Relaxed surfaces of OIn5Zr30Bi18 (P-31m)

Miller indices refer to the conventional cell with roughly a = 8.9 Å, c = 18.1 Å. A slab's termination, or an adsorbate's site, needn't be the most stable one. Unless it was free, the lattice is the bulk crystal's, which may come from another functional.

A (10-10) slab (36 Bi, 10 In, 2 O and 60 Zr atoms), relaxed in r2SCAN with the first 40 atoms held:
108
Lattice="8.8761 0 0 0 18.0818 0 0 0 28.5439" pbc="T T F"
Bi 6.22 1.568 12.101
Bi 2.657 16.514 12.101
Bi 6.151 7.535 12.22
Bi 2.725 10.547 12.22
Bi 2.76 4.507 12.28
Bi 6.117 13.575 12.28
Zr 0 0 12.625
Zr 0 3.057 12.625
Zr 0 6.029 12.625
Zr 0 9.041 12.625
Zr 0 12.053 12.625
Zr 0 15.024 12.625
Zr 5.704 4.55 12.995
Zr 3.173 13.532 12.995
Zr 3.206 7.523 13.052
Zr 5.671 10.559 13.052
Zr 3.381 1.204 13.357
Zr 5.495 16.877 13.357
O 4.438 0 15.187
Zr 6.551 1.204 15.187
Bi 0.875 1.568 15.187
In 4.438 3.148 15.187
Zr 1.907 4.55 15.187
Bi 7.795 4.507 15.187
In 4.438 6.027 15.187
Bi 1.012 7.535 15.187
Zr 6.903 7.523 15.187
In 4.438 9.041 15.187
Bi 7.864 10.547 15.187
Zr 1.973 10.559 15.187
In 4.438 12.055 15.187
Zr 6.969 13.532 15.187
Bi 1.081 13.575 15.187
In 4.438 14.934 15.187
Bi 8.001 16.514 15.187
Zr 2.325 16.877 15.187
Zr 3.381 1.204 17.017
Zr 5.495 16.877 17.017
Zr 3.206 7.523 17.322
Zr 5.671 10.559 17.322
In 8.824 3.078 6.788
In 0.052 15.003 6.788
In 0 9.041 6.933
In 0.019 6.01 7.053
In 8.857 12.072 7.053
Bi 5.497 1.548 7.436
Bi 5.604 7.502 7.422
Bi 3.272 10.58 7.422
Bi 3.379 16.533 7.436
Bi 3.17 4.437 7.455
Bi 5.706 13.645 7.455
Zr 6.327 4.536 7.718
Zr 2.48 7.589 7.734
Zr 6.396 10.493 7.734
Zr 2.549 13.546 7.718
Zr 1.831 1.1 7.835
Zr 7.045 16.981 7.835
O 0 0 8.208
Zr 7.902 1.567 9.434
Zr 0.974 16.515 9.434
Zr 1.14 4.461 9.643
Zr 7.752 7.584 9.554
Zr 1.124 10.498 9.554
Zr 7.736 13.621 9.643
Zr 4.438 0 10.03
Zr 4.426 3.03 10.046
Zr 4.426 6.007 10.048
Zr 4.438 9.041 10.033
Zr 4.45 12.074 10.048
Zr 4.45 15.052 10.046
Bi 7.193 4.58 10.449
Bi 1.684 13.501 10.449
Bi 1.699 7.498 10.504
Bi 7.177 10.583 10.504
Bi 1.812 1.543 10.693
Bi 7.064 16.539 10.693
Zr 5.807 4.619 17.473
Zr 3.069 13.463 17.473
Zr 0 0 17.805
Zr 0.077 3.023 17.819
Zr 0.046 6.022 17.781
Zr 0 9.041 17.801
Zr 8.83 12.06 17.781
Zr 8.799 15.059 17.819
Bi 2.763 4.427 18.018
Bi 6.113 13.655 18.018
Bi 6.227 1.61 18.085
Bi 6.194 7.588 18.07
Bi 2.682 10.494 18.07
Bi 2.649 16.472 18.085
Zr 4.438 0 19.935
Zr 4.418 2.991 20.042
Zr 4.435 6.022 20.017
Zr 4.441 12.06 20.017
Zr 4.458 15.09 20.042
Zr 4.438 9.041 20.066
Zr 7.766 1.488 20.529
Zr 1.148 4.491 20.477
Zr 7.725 7.515 20.512
Zr 1.151 10.567 20.512
Zr 7.728 13.591 20.477
Zr 1.11 16.594 20.529
Bi 1.809 1.491 20.626
Bi 1.791 7.521 20.573
Bi 7.085 10.561 20.573
Bi 7.067 16.591 20.626
Bi 7.061 4.513 20.679
Bi 1.815 13.569 20.679
